Relaxed structures: Pnma Sb2Se3(101) on I-42d ZnSnP2(110)

2 cells of Sb2Se3(101) on 3 of ZnSnP2(110), with [010] along [1-10]; the film is strained by +1.3% and −0.2% in the plane and +0.2% along its normal. The learned potential PET-MAD placed the film on the substrate, for up to three pairs of terminations. DFT then relaxed up to 6 Å on each side of the interface, with the rest of the substrate held and the rest of the film rigid, and the same atoms of each slab alone.

The interface (72 P, 48 Sb, 72 Se, 36 Sn and 36 Zn atoms), relaxed in r2SCAN+rVV10:
264
Lattice="4.5909 6.5062 0 -16.1263 6.5062 0 0 0 64" pbc="T T F"
P -5.671 3.892 7.39
P 1.235 3.892 7.39
P -7.986 10.398 7.39
P -1.019 0.788 7.454
P -10.24 7.294 7.454
P -3.334 7.294 7.454
Zn -0.829 3.083 8.048
Sn -12.412 6.217 8.014
Sn -5.507 6.217 8.014
Sn 1.399 6.217 8.014
Zn -10.05 9.589 8.048
Zn -3.144 9.589 8.048
Zn -4.665 3.29 9.486
Zn 2.241 3.29 9.486
P -9.287 3.985 9.541
P -2.381 3.985 9.541
Zn -6.98 9.797 9.486
P -11.602 10.491 9.541
Sn -16.095 6.495 9.601
Sn -9.19 6.495 9.601
Sn -2.284 6.495 9.601
P -13.77 7.426 9.711
P -6.864 7.426 9.711
P 0.041 7.426 9.711
P -5.707 4.122 11.5
P 1.199 4.122 11.5
P -8.022 10.628 11.5
Sn -1.162 3.244 11.617
Zn -12.661 6.502 11.626
Zn -5.755 6.502 11.626
Zn 1.15 6.502 11.626
Sn -10.382 9.75 11.617
Sn -3.477 9.75 11.617
P -1.186 0.732 11.7
P -10.407 7.238 11.7
P -3.501 7.238 11.7
P -13.876 7.248 13.513
P -6.97 7.248 13.513
P -0.065 7.248 13.513
Zn 0 0 13.6
Sn -4.61 3.253 13.6
Sn 2.296 3.253 13.6
Zn -9.22 6.506 13.6
Zn -2.315 6.506 13.6
Sn -6.925 9.759 13.6
P -9.165 4.138 13.687
P -2.26 4.138 13.687
P -11.48 10.644 13.687
P -1.102 0.884 15.503
P -10.323 7.391 15.503
P -3.417 7.391 15.503
Zn -8.063 3.253 15.591
Zn -1.157 3.253 15.591
Sn -12.673 6.506 15.591
Sn -5.768 6.506 15.591
Sn 1.138 6.506 15.591
Zn -10.378 9.759 15.591
P -5.813 3.995 15.678
P 1.093 3.995 15.678
P -8.128 10.502 15.678
P -9.266 3.995 17.494
P -2.36 3.995 17.494
P -11.581 10.502 17.494
Sn 0 0 17.581
Zn -4.61 3.253 17.581
Zn 2.296 3.253 17.581
Sn -9.22 6.506 17.581
Sn -2.315 6.506 17.581
Zn -6.925 9.759 17.581
P -13.776 7.391 17.668
P -6.87 7.391 17.668
P 0.036 7.391 17.668
P -5.713 4.138 19.485
P 1.193 4.138 19.485
P -8.027 10.644 19.485
Sn -8.063 3.253 19.572
Sn -1.157 3.253 19.572
Zn -12.673 6.506 19.572
Zn -5.768 6.506 19.572
Zn 1.138 6.506 19.572
Sn -10.378 9.759 19.572
P -1.203 0.742 19.659
P -10.423 7.248 19.659
P -3.518 7.248 19.659
P -13.876 7.248 21.476
P -6.97 7.248 21.476
P -0.065 7.248 21.476
Zn 0 0 21.563
Sn -4.61 3.253 21.563
Sn 2.296 3.253 21.563
P -9.165 4.138 21.65
P -2.26 4.138 21.65
Zn -9.22 6.506 21.563
Zn -2.315 6.506 21.563
Sn -6.925 9.759 21.563
P -11.48 10.644 21.65
P -1.102 0.884 23.466
P -10.323 7.391 23.466
P -3.417 7.391 23.466
Zn -8.063 3.253 23.553
Zn -1.157 3.253 23.553
P -5.813 3.995 23.64
P 1.093 3.995 23.64
Sn -12.673 6.506 23.553
Sn -5.768 6.506 23.553
Sn 1.138 6.506 23.553
Zn -10.378 9.759 23.553
P -8.128 10.502 23.64
P -9.303 3.996 25.422
P -2.369 3.976 25.435
Sn -9.249 6.51 25.548
Sn -2.308 6.482 25.532
Zn -13.784 9.724 25.504
P -11.535 10.469 25.474
Sn -11.508 12.983 25.521
Zn -4.625 3.27 25.559
P -6.896 7.415 25.613
P 0.03 7.402 25.631
Zn -6.973 9.792 25.61
P -13.742 7.358 25.683
P 1.215 4.157 27.335
Sn -3.454 9.727 27.442
P -1.217 0.707 27.546
Sn -1.105 3.211 27.483
P -5.716 4.177 27.507
Zn -5.775 6.559 27.49
Zn 1.112 6.509 27.553
Sn -10.342 9.813 27.613
P -7.959 10.591 27.633
Zn -12.722 6.437 27.672
P -3.501 7.217 27.653
P -10.462 7.265 27.655
Zn -1.924 6.291 29.145
Zn -8.913 6.402 29.149
Sn -4.321 2.95 29.252
Sn -13.748 9.711 29.318
P -6.921 7.474 29.402
Zn -11.483 12.971 29.355
P -9.293 4.142 29.489
P -2.073 3.989 29.629
P 0.196 7.045 29.64
P -13.862 7.245 29.707
P -11.431 10.608 29.743
Sn -7.234 9.996 30.093
Se -5.481 6.354 30.777
Se -3.186 9.572 30.8
Se 1.085 4.095 31.512
Se -1.192 0.846 31.576
Se -4.592 3.322 32.061
Se -2.276 6.432 32.104
Sb -14.751 7.904 32.246
Sb -12.575 11.355 32.484
Sb -6.692 4.84 32.733
Sb -4.517 7.934 32.856
Se -9.736 11.708 33.541
Se -11.972 8.483 33.583
Sb -2.575 4.367 33.696
Sb -0.455 7.561 33.785
Sb -11.472 5.659 34.312
Sb -9.127 8.861 34.323
Se -5.066 6.03 34.698
Se -2.478 9.082 34.691
Se 2.753 5.357 34.993
Se 0.558 2.054 35.081
Se -8.862 6.196 35.116
Se -6.515 9.533 35.13
Se -1.22 5.73 35.831
Sb -13.029 9.137 35.881
Sb -10.713 12.487 35.853
Se -3.521 2.478 35.953
Se -12.42 6.317 36.623
Se -9.969 9.478 36.657
Sb -5.529 3.867 36.804
Sb -3.234 7.12 36.804
Sb -9.232 6.51 37.753
Sb -6.936 9.763 37.753
Se -8.914 3.853 37.921
Se -6.619 7.106 37.921
Sb -1.639 3.599 38.28
Sb 0.656 6.852 38.28
Se -3.808 5.127 38.657
Se -1.512 8.38 38.657
Se 1.021 1.718 38.845
Se 3.316 4.971 38.845
Se -2.667 1.885 40.071
Se -0.372 5.138 40.071
Se -11.668 8.233 40.261
Se -9.373 11.487 40.261
Sb -0.008 0.003 40.638
Sb 2.287 3.256 40.638
Se -8.851 6.245 41
Se -6.556 9.498 41
Sb -8.536 3.588 41.169
Sb -6.24 6.841 41.169
Se -5.443 3.85 42.126
Sb -12.256 6.239 42.117
Se -3.148 7.103 42.126
Sb -9.96 9.492 42.117
Sb -2.546 4.24 42.742
Sb -0.251 7.494 42.742
Se -14.257 7.622 43.028
Se -11.962 10.875 43.028
Se -2.19 1.552 43.483
Se 0.105 4.805 43.483
Se -8.869 3.822 43.806
Se -6.573 7.075 43.806
Se -10.647 7.518 44.259
Se -8.351 10.771 44.259
Sb -6.225 4.368 44.548
Sb -3.93 7.621 44.548
Se -3.325 4.773 45.162
Se -1.029 8.026 45.162
Sb -12.654 8.894 45.172
Sb -10.358 12.147 45.172
Sb -2.525 1.778 46.121
Sb -0.23 5.031 46.121
Se 0.087 2.374 46.288
Se 2.383 5.627 46.288
Sb -11.059 5.373 46.648
Sb -8.764 8.626 46.648
Se -13.227 6.901 47.024
Se -10.932 10.154 47.024
Se -8.399 3.492 47.213
Se -6.104 6.745 47.213
Se -9.792 6.912 48.439
Se -7.496 10.165 48.439
Se -4.962 3.501 48.629
Se -2.667 6.755 48.629
Sb -7.132 5.03 49.006
Sb -4.837 8.284 49.006
Se -2.145 1.513 49.368
Se 0.151 4.766 49.368
Sb 0.466 2.109 49.536
Sb 2.762 5.363 49.536
Sb -3.254 4.76 50.485
Sb -0.959 8.013 50.485
Se -12.568 8.877 50.493
Se -10.272 12.13 50.493
Sb -11.975 6.007 51.107
Sb -9.679 9.26 51.107
Se -5.257 6.154 51.363
Se -2.962 9.407 51.363
Se -9.283 6.557 51.842
Se -6.987 9.81 51.842
Se 0.141 2.346 52.188
Se 2.436 5.599 52.188
Se -3.942 2.79 52.532
Se -1.647 6.043 52.532
Sb -13.35 9.417 52.898
Sb -11.054 12.67 52.898
Se -12.755 6.573 53.495
Se -10.46 9.826 53.495
Sb -5.882 4.155 53.556
Sb -3.587 7.409 53.556
Sb -9.553 6.753 54.44
Sb -7.257 10.006 54.44
Sb -1.961 3.823 54.937
Se -9.312 4.148 54.884
Sb 0.335 7.076 54.937
Se -7.017 7.401 54.884
Se -4.103 5.336 55.379
Se -1.807 8.589 55.379
Se -2.674 1.886 56.589
Se -0.378 5.139 56.589

The strained slab of Pnma Sb2Se3(101) alone (48 Sb and 72 Se atoms), relaxed in r2SCAN+rVV10:
120
Lattice="4.5909 6.5062 0 -16.1263 6.5062 0 0 0 40.32" pbc="T T F"
Se -8.228 3.391 7.18
Se -5.931 6.643 7.181
Se -4.548 3.232 8.426
Se -2.252 6.485 8.425
Sb -6.684 4.735 8.845
Sb -4.388 7.989 8.845
Se -1.615 1.158 8.933
Se 0.68 4.411 8.93
Sb 0.924 1.803 9.349
Sb 3.218 5.055 9.35
Sb -2.756 4.403 10.239
Sb -0.461 7.655 10.24
Se -12.003 8.487 10.302
Se -9.708 11.741 10.305
Sb -11.417 5.635 10.91
Sb -9.122 8.888 10.912
Se -4.688 5.764 11.278
Se -2.392 9.017 11.278
Se -8.763 6.202 11.633
Se -6.469 9.456 11.633
Se 0.644 1.998 11.937
Se 2.939 5.253 11.938
Se -3.371 2.398 12.417
Se -1.075 5.652 12.417
Sb -12.802 9.041 12.693
Sb -10.507 12.294 12.696
Sb -5.367 3.776 13.331
Se -12.218 6.204 13.297
Sb -3.071 7.029 13.331
Se -9.922 9.456 13.298
Sb -9.069 6.419 14.28
Sb -6.773 9.672 14.28
Se -8.752 3.762 14.447
Se -6.456 7.015 14.447
Sb -1.476 3.508 14.807
Sb 0.819 6.761 14.807
Se -3.645 5.036 15.184
Se -1.349 8.289 15.184
Se -14.943 8.133 15.372
Se -12.647 11.386 15.372
Se -2.504 1.794 16.598
Se -0.209 5.047 16.598
Se -11.506 8.143 16.788
Se -9.21 11.396 16.788
Sb -13.676 9.672 17.165
Sb -11.381 12.925 17.165
Se -8.688 6.154 17.527
Se -6.393 9.407 17.527
Sb -8.373 3.498 17.695
Sb -6.077 6.751 17.695
Sb -12.093 6.148 18.644
Sb -9.798 9.401 18.644
Se -5.28 3.759 18.652
Se -2.985 7.012 18.652
Sb -2.384 4.149 19.268
Sb -0.088 7.403 19.268
Se -14.094 7.531 19.555
Se -11.799 10.784 19.555
Se -2.027 1.461 20.01
Se 0.268 4.714 20.01
Se -8.706 3.731 20.333
Se -6.411 6.984 20.333
Se -10.484 7.427 20.786
Se -8.189 10.68 20.786
Sb -6.063 4.277 21.075
Sb -3.767 7.53 21.075
Se -3.162 4.682 21.689
Se -0.867 7.935 21.689
Sb -12.491 8.803 21.698
Sb -10.195 12.056 21.698
Sb -2.363 1.687 22.648
Sb -0.067 4.94 22.648
Se 0.25 2.283 22.815
Se 2.546 5.536 22.815
Sb -10.896 5.282 23.174
Sb -8.601 8.535 23.174
Se -13.065 6.81 23.551
Se -10.769 10.063 23.551
Se -8.237 3.401 23.739
Se -5.941 6.654 23.739
Se -9.629 6.821 24.966
Se -7.333 10.074 24.966
Se -4.799 3.41 25.155
Se -2.504 6.664 25.155
Sb -6.97 4.939 25.533
Sb -4.674 8.193 25.533
Se -1.982 1.422 25.894
Se 0.313 4.675 25.894
Sb 0.629 2.018 26.063
Sb 2.924 5.272 26.063
Sb -3.091 4.669 27.012
Sb -0.796 7.922 27.012
Se -12.405 8.787 27.02
Se -10.11 12.04 27.02
Sb -11.812 5.916 27.634
Sb -9.517 9.169 27.634
Se -5.095 6.063 27.889
Se -2.799 9.316 27.889
Se -9.12 6.466 28.368
Se -6.824 9.719 28.368
Se 0.304 2.255 28.714
Se 2.599 5.508 28.714
Se -3.78 2.699 29.059
Se -1.484 5.952 29.059
Sb -13.187 9.326 29.425
Sb -10.891 12.579 29.425
Se -12.592 6.482 30.022
Se -10.297 9.735 30.022
Sb -5.719 4.065 30.083
Sb -3.424 7.318 30.083
Sb -9.39 6.662 30.966
Sb -7.094 9.915 30.966
Se -9.15 4.057 31.411
Se -6.854 7.31 31.411
Sb -1.798 3.732 31.464
Sb 0.497 6.985 31.464
Se -3.94 5.245 31.906
Se -1.645 8.498 31.906
Se -2.511 1.795 33.115
Se -0.215 5.048 33.115
